Relaxed structures from a DFT study of Ti(CH3CH(CH3)O)N adsorbed on N/Ti-terminated TiN(100)

They can include metastable forms and reference structures, such as a clean host or a free molecule. Learned potentials proposed many of the starting structures, and made any amorphous part.

A slab (C3H7N49OTi49, net moment 0.5 μB), relaxed in rev-vdW-DF2 with the first 48 atoms held:
109
Lattice="10.7848 0 0 -4.148 9.9552 0 0 0 25" pbc="T T F"
N 0.01 0 6
Ti 2.084 0.415 6
N 4.158 0.83 6
Ti 6.232 1.244 6
N 8.306 1.659 6
Ti -0.405 2.074 6
N 1.669 2.489 6
Ti 3.743 2.904 6
N 5.817 3.318 6
Ti 7.891 3.733 6
N -0.82 4.148 6
Ti 1.254 4.563 6
N 3.328 4.978 6
Ti 5.402 5.392 6
N 7.476 5.807 6
Ti -1.234 6.222 6
N 0.84 6.637 6
Ti 2.914 7.052 6
N 4.988 7.466 6
Ti 7.062 7.881 6
N -1.649 8.296 6
Ti 0.425 8.711 6
N 2.499 9.126 6
Ti 4.573 9.54 6
Ti 0.01 0 8.115
N 2.084 0.415 8.115
Ti 4.158 0.83 8.115
N 6.232 1.244 8.115
Ti 8.306 1.659 8.115
N -0.405 2.074 8.115
Ti 1.669 2.489 8.115
N 3.743 2.904 8.115
Ti 5.817 3.318 8.115
N 7.891 3.733 8.115
Ti -0.82 4.148 8.115
N 1.254 4.563 8.115
Ti 3.328 4.978 8.115
N 5.402 5.392 8.115
Ti 7.476 5.807 8.115
N -1.234 6.222 8.115
Ti 0.84 6.637 8.115
N 2.914 7.052 8.115
Ti 4.988 7.466 8.115
N 7.062 7.881 8.115
Ti -1.649 8.296 8.115
N 0.425 8.711 8.115
Ti 2.499 9.126 8.115
N 4.573 9.54 8.115
N 0.009 0 10.241
Ti 2.081 0.459 10.217
N 4.156 0.833 10.246
Ti 6.215 1.264 10.224
N 8.313 1.661 10.244
Ti -0.367 2.084 10.217
Ti 7.87 3.727 10.232
N -0.819 4.146 10.24
Ti 1.278 4.524 10.222
N 3.327 4.98 10.242
Ti 5.392 5.371 10.233
N 7.474 5.806 10.237
Ti -1.232 6.213 10.208
N 0.836 6.63 10.241
Ti 2.912 7.044 10.22
N 4.987 7.466 10.241
Ti 7.059 7.879 10.212
N -1.653 8.3 10.24
Ti 0.423 8.722 10.218
N 2.498 9.13 10.237
Ti 4.567 9.544 10.212
N 1.674 2.491 10.265
Ti 3.727 2.907 10.293
N 5.81 3.317 10.259
Ti 8.31 1.638 12.23
Ti -0.829 4.157 12.228
Ti 7.475 5.824 12.23
Ti 0.814 6.656 12.229
Ti 5.001 7.482 12.232
Ti -1.668 8.275 12.224
Ti 2.511 9.122 12.227
Ti -4.142 9.944 12.231
N 2.072 0.383 12.332
Ti 4.166 0.737 12.259
N 1.227 4.59 12.334
Ti 3.296 5.084 12.284
N 6.241 1.228 12.357
N -0.424 2.067 12.377
N 3.75 2.917 12.382
Ti 5.924 3.341 12.351
N 7.914 3.736 12.386
N 5.41 5.417 12.367
N -1.235 6.223 12.377
N 2.906 7.069 12.393
N 7.061 7.884 12.38
N 0.417 8.706 12.39
N 4.572 9.542 12.382
Ti 1.609 2.467 12.694
Ti 3.76 3.091 14.286
N 2.048 2.521 14.461
O 5.717 3.184 14.541
H 7.488 2.153 14.754
H 7.926 4.592 15.008
C 6.799 2.777 15.369
C 7.565 3.999 15.861
H 5.735 1.041 16.114
C 6.278 1.913 16.51
H 8.437 3.699 16.462
H 6.91 4.634 16.477
H 7.105 1.552 17.14
H 5.592 2.495 17.147

A slab (C3H7N49OTi49, net moment 0.4 μB), relaxed in rev-vdW-DF2 with the first 48 atoms held:
109
Lattice="10.7848 0 0 -4.148 9.9552 0 0 0 25" pbc="T T F"
N 0.01 0 6
Ti 2.084 0.415 6
N 4.158 0.83 6
Ti 6.232 1.244 6
N 8.306 1.659 6
Ti -0.405 2.074 6
N 1.669 2.489 6
Ti 3.743 2.904 6
N 5.817 3.318 6
Ti 7.891 3.733 6
N -0.82 4.148 6
Ti 1.254 4.563 6
N 3.328 4.978 6
Ti 5.402 5.392 6
N 7.476 5.807 6
Ti -1.234 6.222 6
N 0.84 6.637 6
Ti 2.914 7.052 6
N 4.988 7.466 6
Ti 7.062 7.881 6
N -1.649 8.296 6
Ti 0.425 8.711 6
N 2.499 9.126 6
Ti 4.573 9.54 6
Ti 0.01 0 8.115
N 2.084 0.415 8.115
Ti 4.158 0.83 8.115
N 6.232 1.244 8.115
Ti 8.306 1.659 8.115
N -0.405 2.074 8.115
Ti 1.669 2.489 8.115
N 3.743 2.904 8.115
Ti 5.817 3.318 8.115
N 7.891 3.733 8.115
Ti -0.82 4.148 8.115
N 1.254 4.563 8.115
Ti 3.328 4.978 8.115
N 5.402 5.392 8.115
Ti 7.476 5.807 8.115
N -1.234 6.222 8.115
Ti 0.84 6.637 8.115
N 2.914 7.052 8.115
Ti 4.988 7.466 8.115
N 7.062 7.881 8.115
Ti -1.649 8.296 8.115
N 0.425 8.711 8.115
Ti 2.499 9.126 8.115
N 4.573 9.54 8.115
N 0.009 0 10.241
Ti 2.087 0.419 10.212
N 4.159 0.83 10.235
Ti 6.229 1.264 10.232
N 8.308 1.654 10.246
Ti -0.409 2.081 10.211
N 1.67 2.49 10.238
Ti 3.76 2.911 10.226
Ti 7.866 3.752 10.232
N -0.824 4.147 10.239
Ti 1.257 4.564 10.221
N 3.329 4.977 10.248
N 7.476 5.81 10.241
Ti -1.248 6.216 10.216
N 0.845 6.642 10.241
Ti 2.961 7.052 10.217
Ti 7.022 7.861 10.221
N -1.653 8.298 10.242
Ti 0.436 8.715 10.209
N 2.501 9.126 10.24
Ti 4.578 9.5 10.218
N 5.816 3.325 10.259
Ti 5.407 5.409 10.293
N 4.988 7.462 10.265
Ti 0.018 0.003 12.231
Ti 4.143 0.82 12.23
Ti 8.327 1.67 12.232
Ti 1.661 2.472 12.227
Ti -0.804 4.139 12.233
Ti 0.822 6.652 12.226
Ti -1.632 8.324 12.227
Ti 2.486 9.135 12.229
Ti 3.233 4.964 12.259
Ti 7.58 5.841 12.283
N 2.884 7.059 12.332
N 7.088 7.913 12.335
N 2.082 0.415 12.381
N 6.24 1.222 12.389
N -0.405 2.074 12.38
N 3.722 2.893 12.356
Ti 5.833 3.21 12.35
N 7.912 3.726 12.368
N 1.25 4.565 12.393
N 5.412 5.384 12.381
N -1.218 6.235 12.392
N 0.426 8.711 12.377
N 4.574 9.561 12.376
Ti 4.963 7.525 12.695
Ti 5.598 5.376 14.285
O 5.673 3.418 14.539
N 5.021 7.084 14.462
H 4.64 1.646 14.737
H 7.073 1.208 15.055
C 5.248 2.34 15.364
C 6.459 1.58 15.89
H 3.491 3.404 16.056
H 6.149 0.716 16.495
H 7.08 2.242 16.512
C 4.353 2.866 16.479
H 3.978 2.043 17.105
H 4.916 3.558 17.126

A slab (C3H7N49OTi49, net moment 0.4 μB), relaxed in rev-vdW-DF2 with the first 48 atoms held:
109
Lattice="10.7848 0 0 -4.148 9.9552 0 0 0 25" pbc="T T F"
N 0.01 0 6
Ti 2.084 0.415 6
N 4.158 0.83 6
Ti 6.232 1.244 6
N 8.306 1.659 6
Ti -0.405 2.074 6
N 1.669 2.489 6
Ti 3.743 2.904 6
N 5.817 3.318 6
Ti 7.891 3.733 6
N -0.82 4.148 6
Ti 1.254 4.563 6
N 3.328 4.978 6
Ti 5.402 5.392 6
N 7.476 5.807 6
Ti -1.234 6.222 6
N 0.84 6.637 6
Ti 2.914 7.052 6
N 4.988 7.466 6
Ti 7.062 7.881 6
N -1.649 8.296 6
Ti 0.425 8.711 6
N 2.499 9.126 6
Ti 4.573 9.54 6
Ti 0.01 0 8.115
N 2.084 0.415 8.115
Ti 4.158 0.83 8.115
N 6.232 1.244 8.115
Ti 8.306 1.659 8.115
N -0.405 2.074 8.115
Ti 1.669 2.489 8.115
N 3.743 2.904 8.115
Ti 5.817 3.318 8.115
N 7.891 3.733 8.115
Ti -0.82 4.148 8.115
N 1.254 4.563 8.115
Ti 3.328 4.978 8.115
N 5.402 5.392 8.115
Ti 7.476 5.807 8.115
N -1.234 6.222 8.115
Ti 0.84 6.637 8.115
N 2.914 7.052 8.115
Ti 4.988 7.466 8.115
N 7.062 7.881 8.115
Ti -1.649 8.296 8.115
N 0.425 8.711 8.115
Ti 2.499 9.126 8.115
N 4.573 9.54 8.115
N 0.009 0.004 10.239
Ti 2.076 0.416 10.211
N 4.157 0.83 10.241
Ti 6.236 1.289 10.221
N 8.304 1.659 10.241
Ti -0.431 2.09 10.232
N 1.675 2.489 10.246
Ti 3.783 2.914 10.218
Ti 1.235 4.558 10.232
N 3.329 4.975 10.24
Ti 5.421 5.349 10.217
N 7.477 5.806 10.248
Ti -1.235 6.203 10.226
N 0.84 6.635 10.236
Ti 2.914 7.039 10.208
N 4.985 7.459 10.241
Ti 7.062 7.878 10.222
N -1.65 8.295 10.239
Ti 0.422 8.706 10.212
N 2.495 9.128 10.242
Ti 4.573 9.555 10.216
N 5.822 3.32 10.265
Ti 7.877 3.722 10.293
N -0.826 4.146 10.259
Ti 4.158 0.82 12.231
Ti 1.667 2.465 12.232
Ti 3.314 4.986 12.229
Ti 0.842 6.654 12.23
Ti 4.966 7.477 12.226
Ti -1.637 8.309 12.228
Ti 2.48 9.099 12.227
Ti -4.124 9.944 12.233
N 6.213 1.207 12.334
Ti 8.315 1.55 12.283
N 5.384 5.417 12.332
Ti 7.452 5.9 12.26
N 2.084 0.415 12.38
N -0.39 2.057 12.367
N 3.724 2.895 12.376
N 7.902 3.727 12.381
Ti -0.713 4.175 12.351
N 1.278 4.565 12.388
N -1.232 6.245 12.357
N 2.914 7.05 12.377
N 7.058 7.885 12.393
N 0.423 8.713 12.381
N 4.568 9.52 12.392
Ti 5.753 3.318 12.695
Ti 7.981 3.561 14.285
N 6.181 3.434 14.461
O -0.964 4.235 14.539
H 0.278 5.864 14.758
H 1.62 3.783 15.03
C -0.125 5.026 15.372
C 1.044 4.189 15.876
H -1.778 6.226 16.099
H 0.673 3.348 16.482
H 1.725 4.794 16.491
C -0.947 5.629 16.505
H -1.365 4.83 17.139
H -0.327 6.279 17.139
